Relaxed point defects in ZrAgIn (F-43m)

Each is one defect in a periodic cell, named by the atoms that it adds and removes. Nearby atoms may have rearranged, and its site needn't be the most stable one. Unless it was free, the lattice is the bulk crystal's, which may come from another functional.

One Zr vacancy (Ag16In16Zr15, charge +4, atomic moments summing to 1 μB), relaxed in r2SCAN:
47
Lattice="-6.4711 6.4711 -6.4711 6.4711 6.4711 -6.4711 -6.4711 -6.4711 -6.4711" pbc="T T T"
Zr -6.459 3.246 -16.184
Zr -3.261 6.429 -16.171
In -6.472 6.468 -16.14
Ag -4.836 4.827 -14.536
Zr -3.21 9.701 -12.989
Zr -6.468 0.001 -12.941
In -6.469 3.226 -12.943
Zr -3.209 3.243 -12.902
In -3.233 6.468 -12.94
Zr 0.003 6.469 -12.934
Ag -11.398 1.532 -11.411
Ag -8.102 4.826 -11.351
Ag -4.854 1.646 -11.298
Ag -1.631 4.874 -11.294
Ag 1.636 8.065 -11.296
In -9.716 3.189 -9.753
In -6.468 6.47 -9.755
Zr -6.46 -3.244 -9.694
In -6.469 0 -9.717
Zr -3.209 0.042 -9.7
Zr -6.478 3.248 -9.694
Zr -0.001 3.228 -9.712
In -3.251 3.278 -9.664
Zr -3.259 6.515 -9.715
In 0.002 6.471 -9.696
In 3.253 9.661 -9.664
Ag -4.837 -1.593 -8.116
Ag -8.101 1.591 -8.115
Ag -1.632 1.647 -8.068
Ag 1.617 4.828 -8.115
Ag -1.613 8.115 -8.115
Ag -4.93 4.94 -8.003
Ag 4.932 8.001 -8.005
In -6.472 -3.197 -6.474
Zr -3.261 -3.228 -6.515
In -3.234 0.002 -6.473
Zr 0.003 0.006 -6.473
In -6.467 3.189 -6.473
In 0.002 3.247 -6.472
In -3.202 6.467 -6.476
In 3.207 6.47 -6.47
Zr -3.259 3.229 -6.429
Ag 1.635 1.646 -4.878
Ag 4.931 4.936 -4.94
Ag -1.612 4.826 -4.827
In 3.252 3.277 -3.281
Zr -3.209 -0.045 -3.242

One Zr vacancy (Ag16In16Zr15, charge +5, atomic moments summing to 0.5 μB), relaxed in r2SCAN:
47
Lattice="-6.4711 6.4711 -6.4711 6.4711 6.4711 -6.4711 -6.4711 -6.4711 -6.4711" pbc="T T T"
Zr -6.467 3.242 -16.179
Zr -3.256 6.429 -16.169
Ag -4.837 4.824 -14.537
Zr -3.207 9.698 -12.988
Zr -6.468 0.001 -12.941
In -6.479 3.227 -12.941
Zr -3.205 3.243 -12.901
In -0.01 3.273 -12.948
In -3.225 6.465 -12.939
Zr 0.002 6.466 -12.931
In -0.006 9.663 -12.944
Ag -11.394 1.533 -11.41
Ag -8.102 4.828 -11.352
Ag -4.854 1.648 -11.296
Ag -1.63 4.871 -11.295
Ag 1.636 8.069 -11.297
In -9.706 3.19 -9.752
Zr -6.468 -3.24 -9.698
In -6.48 0.002 -9.716
Zr -3.205 0.044 -9.7
In -0.009 -0.005 -9.671
Zr -6.481 3.248 -9.693
Zr -0.003 3.227 -9.712
In -3.244 3.278 -9.664
Zr -3.249 6.513 -9.716
In -0.006 6.471 -9.697
In 3.255 9.663 -9.666
Ag -4.838 -1.594 -8.119
Ag -8.101 1.59 -8.113
Ag -1.63 1.646 -8.07
Ag 1.619 4.827 -8.117
Ag -1.614 8.114 -8.113
Ag -4.926 4.942 -8.002
Ag 4.927 8.002 -8.006
Zr -3.256 -3.224 -6.516
In -3.226 0.004 -6.476
Zr 0.002 0.008 -6.476
In -0.007 3.246 -6.472
In -3.189 6.467 -6.474
In 3.213 6.47 -6.47
Zr -3.249 3.229 -6.432
Ag 1.635 1.646 -4.875
Ag 4.926 4.934 -4.938
Ag -1.614 4.828 -4.827
In -0.006 -0.001 -3.281
In 3.255 3.275 -3.279
Zr -3.207 -0.042 -3.246

One Zr vacancy (Ag16In16Zr15, charge +3, atomic moments summing to 0.5 μB), relaxed in r2SCAN:
47
Lattice="-6.4711 6.4711 -6.4711 6.4711 6.4711 -6.4711 -6.4711 -6.4711 -6.4711" pbc="T T T"
Zr -6.462 3.245 -16.182
Zr -3.258 6.434 -16.17
Ag -8.084 1.643 -14.583
Ag -4.834 4.825 -14.536
Zr -3.206 9.707 -12.989
Zr -6.47 0.001 -12.941
In -6.476 3.228 -12.941
Zr -3.202 3.243 -12.9
In -0.008 3.275 -12.948
In -3.227 6.468 -12.941
Zr 0.001 6.467 -12.934
Ag -11.399 1.532 -11.411
Ag -8.083 -1.641 -11.298
Ag -4.855 1.643 -11.3
Ag -8.101 4.829 -11.349
Ag -1.632 4.874 -11.295
Ag 1.635 8.065 -11.295
In -9.712 3.189 -9.753
Zr -6.463 -3.241 -9.695
In -6.476 0.002 -9.716
Zr -3.202 0.044 -9.7
In -0.008 -0.006 -9.668
Zr -6.483 3.249 -9.693
Zr -0.008 3.22 -9.72
In -3.246 3.273 -9.669
Zr -3.256 6.516 -9.71
In -0.009 6.47 -9.696
In 3.258 9.661 -9.666
Ag -4.835 -1.593 -8.118
Ag -8.1 1.592 -8.113
Ag -1.632 1.647 -8.067
Ag 1.612 4.826 -8.118
Ag -4.928 4.936 -8.008
Ag 4.934 8.001 -8.006
Zr -3.257 -3.227 -6.51
In -3.227 0.001 -6.474
Zr 0.001 0.007 -6.475
In -6.472 3.192 -6.473
In -0.009 3.247 -6.473
In -3.198 6.463 -6.479
In 3.215 6.465 -6.475
Zr -3.256 3.235 -6.427
Ag 1.635 1.648 -4.878
Ag 4.934 4.935 -4.94
In -0.002 -0.001 -3.281
In 3.259 3.276 -3.281
Zr -3.207 -0.045 -3.236

One Ag vacancy (Ag15In16Zr16, charge +3), relaxed in r2SCAN:
47
Lattice="-6.4711 6.4711 -6.4711 6.4711 6.4711 -6.4711 -6.4711 -6.4711 -6.4711" pbc="T T T"
In -9.662 3.235 -16.16
Ag -4.85 4.873 -14.592
Ag -8.101 1.618 -14.548
In -6.535 3.241 -12.951
In -3.191 6.463 -12.98
In -0.041 9.735 -12.951
In -9.686 0.015 -12.933
Zr -3.249 3.247 -12.949
In -0.021 3.212 -12.929
Zr -6.471 6.467 -12.94
Zr 0.111 0.122 -12.827
Ag -8.101 -1.6 -11.33
Ag -1.609 -1.605 -11.322
Ag -4.853 1.618 -11.33
Ag -1.607 4.844 -11.332
Zr -9.826 0.141 -9.828
Zr 0.131 3.102 -9.846
In -9.662 -3.212 -9.713
In -6.536 -0.002 -9.707
Zr -3.248 -0.001 -9.701
In -0.02 0.019 -9.737
In -9.684 3.209 -9.74
Zr -6.459 3.244 -9.705
In -3.167 3.236 -9.711
In -0.047 6.444 -9.707
Zr -3.235 6.475 -9.719
Zr 3.237 6.486 -9.7
Zr 0 9.694 -9.709
Ag -8.08 -4.845 -8.082
Ag -4.85 -1.644 -8.075
Ag -8.097 1.627 -8.099
Ag -1.606 1.616 -8.104
Ag 1.613 4.829 -8.12
Ag -4.855 4.873 -8.075
Zr -6.471 0.009 -6.482
In -3.191 -0.032 -6.486
Zr -3.235 3.229 -6.474
In -0.047 3.242 -6.505
Zr 3.237 3.25 -6.462
Zr 0.013 6.467 -6.481
In 3.297 6.465 -6.484
Zr -3.355 -3.351 -6.336
Ag -1.625 -1.622 -4.852
Ag -4.853 1.613 -4.86
Ag 1.619 1.618 -4.865
Zr 0.001 3.24 -3.254
In -0.041 -0.002 -3.214

Zr in place of one Ag atom (Ag15In16Zr17, charge +3), loosely relaxed in r2SCAN:
48
Lattice="-6.4711 6.4711 -6.4711 6.4711 6.4711 -6.4711 -6.4711 -6.4711 -6.4711" pbc="T T T"
Zr -3.323 6.538 -16.253
In -9.673 3.236 -16.17
In -6.58 6.174 -15.915
Ag -8.143 1.604 -14.521
Ag -4.791 4.784 -14.493
In -3.197 6.465 -12.961
Zr -6.503 0.033 -12.914
In -9.859 0.053 -12.887
In -3.14 0.051 -12.897
In -6.513 3.22 -12.937
Zr -3.193 3.204 -12.925
Zr -6.447 6.433 -12.852
Zr -3.197 9.716 -12.949
Ag -8.14 -1.577 -11.341
Ag -4.853 1.619 -11.332
Zr 0.669 1.646 -11.269
Ag -1.553 4.867 -11.344
Ag -4.79 8.082 -11.325
Ag -1.564 11.29 -11.332
In -3.165 3.19 -9.76
In 3.06 3.18 -9.761
In -6.445 6.436 -9.775
In -9.676 -3.225 -9.714
In -6.509 0.011 -9.728
Zr -3.201 0.024 -9.744
Zr -6.497 3.207 -9.741
Zr -3.195 6.445 -9.717
In 0.029 6.555 -9.687
Zr 0.027 9.613 -9.684
Zr -0.082 3.594 -9.36
Ag -4.794 -1.55 -8.16
Ag -4.771 4.753 -8.193
Ag -8.138 1.629 -8.144
Ag -1.551 1.608 -8.086
Ag 1.721 4.974 -7.973
In -6.555 -2.997 -6.746
Zr -6.49 6.208 -6.744
In -3.194 -0.014 -6.486
Zr -6.447 0.087 -6.52
In -6.445 3.172 -6.51
Zr -3.193 3.229 -6.502
Zr -3.334 -3.315 -6.4
In 0.029 3.259 -6.393
Ag -4.791 1.618 -4.87
Ag -1.671 -1.669 -4.846
Zr 0.026 3.267 -3.327
Zr -3.199 -0.004 -3.231
Ag -1.566 1.617 -1.661

Zr in place of one In atom (Ag16In15Zr17, charge +5), relaxed in r2SCAN:
48
Lattice="-6.4711 6.4711 -6.4711 6.4711 6.4711 -6.4711 -6.4711 -6.4711 -6.4711" pbc="T T T"
Ag -8.068 4.872 -17.78
Ag -1.666 8.119 -14.594
Ag -4.873 4.834 -14.544
In -3.252 6.484 -12.961
In -9.691 0.014 -12.93
In -6.476 3.216 -12.936
Zr -3.236 3.234 -12.935
Zr -6.475 6.464 -12.945
Ag -11.28 1.646 -11.299
Ag -4.84 1.598 -11.347
Ag -1.633 4.869 -11.347
Ag -4.875 8.065 -11.311
Zr -9.706 -0.114 -9.709
In -6.476 0.008 -9.729
Zr -3.235 0.01 -9.712
In 0.004 0.008 -9.693
Zr -9.707 3.234 -9.712
Zr -6.359 3.234 -9.71
In -3.236 3.234 -9.711
Zr -0.112 3.232 -9.713
In -6.475 6.463 -9.69
Zr -3.235 6.462 -9.711
In 0.004 6.463 -9.731
In -3.235 9.703 -9.709
Zr 0 9.704 -9.708
Ag -8.068 -4.835 -8.072
Ag -4.872 -1.598 -8.111
Ag -1.633 1.599 -8.076
Ag 1.669 4.821 -8.123
Ag -4.836 4.87 -8.075
Ag -1.597 8.065 -8.107
Zr -3.235 -3.235 -6.588
In -6.466 -3.218 -6.466
Zr -6.475 0.001 -6.482
In -3.252 -0.016 -6.46
Zr -3.235 3.234 -6.483
In 0.004 3.214 -6.482
In -6.475 3.253 -6.481
Zr -6.469 6.471 -6.474
Zr 0.007 6.462 -6.483
In 3.254 6.456 -6.489
Zr 3.236 3.235 -6.358
Ag -4.875 1.633 -4.879
Ag -1.597 4.837 -4.879
Ag -1.665 -1.648 -4.827
Zr -3.235 0.117 -3.239
In -3.235 3.236 -3.242
Zr 0 3.236 -3.241

Ag in place of one In atom (Ag17In15Zr16, charge +2), relaxed in r2SCAN:
48
Lattice="-6.4711 6.4711 -6.4711 6.4711 6.4711 -6.4711 -6.4711 -6.4711 -6.4711" pbc="T T T"
Zr -3.242 6.496 -16.179
Ag -8.087 1.619 -14.558
Ag -4.854 4.854 -14.568
Zr -3.235 3.238 -12.951
In -3.245 6.484 -12.962
In -9.697 0.011 -12.934
In -6.462 3.223 -12.944
In -0.013 3.248 -12.947
Zr -6.469 6.462 -12.943
Zr -3.23 9.709 -12.94
Ag -8.088 -1.612 -11.325
Ag -4.843 1.601 -11.344
Ag 1.586 1.62 -11.327
Ag -8.064 4.847 -11.311
Ag -1.628 4.866 -11.337
Ag -1.615 11.324 -11.323
In -6.462 0.001 -9.722
Zr -3.235 -0.006 -9.708
In -0.012 -0.001 -9.698
Ag -9.704 3.212 -9.729
Zr -6.433 3.233 -9.709
In -3.234 3.231 -9.714
Zr -0.036 3.222 -9.723
In -6.461 6.475 -9.695
Zr -3.236 6.479 -9.707
In -0.009 6.473 -9.724
In -3.234 9.701 -9.711
Zr 0.001 9.703 -9.711
Ag -4.854 -1.622 -8.093
Ag -8.062 1.632 -8.096
Ag -1.627 1.608 -8.079
Ag 1.598 4.836 -8.111
Ag -4.844 4.86 -8.084
Zr -3.242 -3.233 -6.453
Zr -6.467 0 -6.482
In -3.245 -0.018 -6.46
In -6.461 3.249 -6.469
Zr -3.236 3.239 -6.466
In -0.009 3.221 -6.472
Zr 0.003 6.457 -6.488
In 3.247 6.451 -6.494
Zr 6.463 6.468 -6.476
Ag -4.855 1.616 -4.859
Ag 1.615 1.615 -4.859
Zr -3.231 0.008 -3.236
In -3.234 3.234 -3.243
Zr 0.001 3.233 -3.241
Ag -1.615 1.621 -1.62

One interstitial Ag atom (Ag37In36Zr36, charge +1), relaxed in r2SCAN:
109
Lattice="0 -6.4711 12.9423 12.9423 0 6.4711 -6.4711 12.9423 0" pbc="T T T"
Zr -0.002 0.005 0.005
Ag 1.619 1.617 1.617
Ag -1.62 4.853 1.616
In 0.005 -0.006 3.227
Zr 3.249 -0.004 3.224
Zr 0.007 3.24 3.226
In 3.237 3.233 3.233
Zr -3.231 6.48 3.223
In -0.004 6.474 3.231
In -3.218 9.69 3.214
Zr 0.005 9.703 3.236
In 0.003 12.939 3.237
Ag 1.655 -1.652 4.817
Ag -1.619 1.616 4.846
Ag 1.636 4.872 4.831
Ag 4.853 8.09 4.85
Ag 4.849 1.609 4.852
Ag -1.615 8.085 4.852
Ag 1.619 11.323 4.853
Zr 0.068 -0.07 6.402
In 0.036 3.276 6.426
In 3.24 -0.007 6.466
Zr 6.474 -0.004 6.472
In 9.704 0 6.469
Zr 3.242 3.236 6.463
In 6.449 3.218 6.488
Zr 9.711 3.221 6.481
In -3.244 6.478 6.461
Zr 0.009 6.478 6.463
In 3.233 6.476 6.469
Zr 6.46 6.468 6.475
In 9.698 6.464 6.475
In -6.463 9.703 6.462
Zr -3.221 9.695 6.471
In -0.001 9.708 6.468
Zr 3.237 9.706 6.469
In 6.466 9.707 6.468
Ag 4.854 -1.618 8.086
Ag -1.618 1.62 8.092
Ag 1.613 1.616 8.087
Ag 8.088 1.614 8.091
Ag -1.618 4.855 8.086
Ag 4.839 4.854 8.089
Ag -4.852 8.089 8.086
Ag 1.617 8.09 8.087
Ag 8.086 8.087 8.076
Ag 4.853 11.324 8.086
Zr 0.011 -3.245 9.713
In 3.238 -3.237 9.703
In 0.04 -0.043 9.747
Zr 3.245 -0.008 9.71
In 6.465 0.002 9.703
Zr 9.701 -0.011 9.696
In 3.234 3.241 9.713
Zr 6.46 3.231 9.696
In 9.696 3.242 9.697
In -3.276 3.279 9.746
Zr -3.237 6.48 9.713
In 0.003 6.479 9.711
Zr 3.241 6.482 9.707
In 6.45 6.489 9.688
Zr -0.003 9.702 9.701
In 3.235 9.707 9.702
Zr 6.473 9.699 9.693
Zr 0.067 3.303 9.775
Ag 1.638 -1.637 11.342
Ag 8.07 -1.637 11.307
Ag -1.617 1.615 11.325
Ag 4.851 1.619 11.324
Ag -4.872 4.873 11.341
Ag 8.05 4.89 11.285
Ag -1.615 8.089 11.326
Ag 4.853 8.099 11.323
Ag 1.651 4.888 11.361
In -0.004 -3.237 12.944
Zr 3.244 -3.241 12.948
In 6.47 -3.238 12.946
Zr 9.704 -3.241 12.939
In 3.237 0.003 12.944
Zr 6.466 -0.007 12.936
In 9.667 -0.041 12.9
Zr -3.237 3.241 12.947
In 0.006 3.24 12.947
In 6.465 3.242 12.935
Zr 9.644 3.304 12.87
In -3.234 6.473 12.943
Zr 6.464 6.481 12.944
Zr 0.009 -0.009 12.952
Zr 3.247 3.233 12.953
Zr 0.004 6.481 12.952
In 3.251 6.489 12.959
Ag 8.091 -4.851 14.566
Ag 4.855 -1.619 14.561
Ag 11.326 -1.62 14.559
Ag 1.618 1.619 14.559
Ag 8.095 1.617 14.558
Ag -1.61 4.853 14.554
Ag 4.857 4.853 14.562
Zr 6.464 -3.25 16.178
In 9.701 -3.243 16.185
Zr 9.645 -0.073 16.247
Zr 3.242 0.005 16.172
In 6.466 -0.005 16.18
In 3.234 3.238 16.177
Zr 6.469 3.239 16.181
Zr 3.241 6.468 16.181
In 6.468 6.475 16.174
Ag 11.326 -4.854 17.795
Ag 8.053 -1.656 17.829
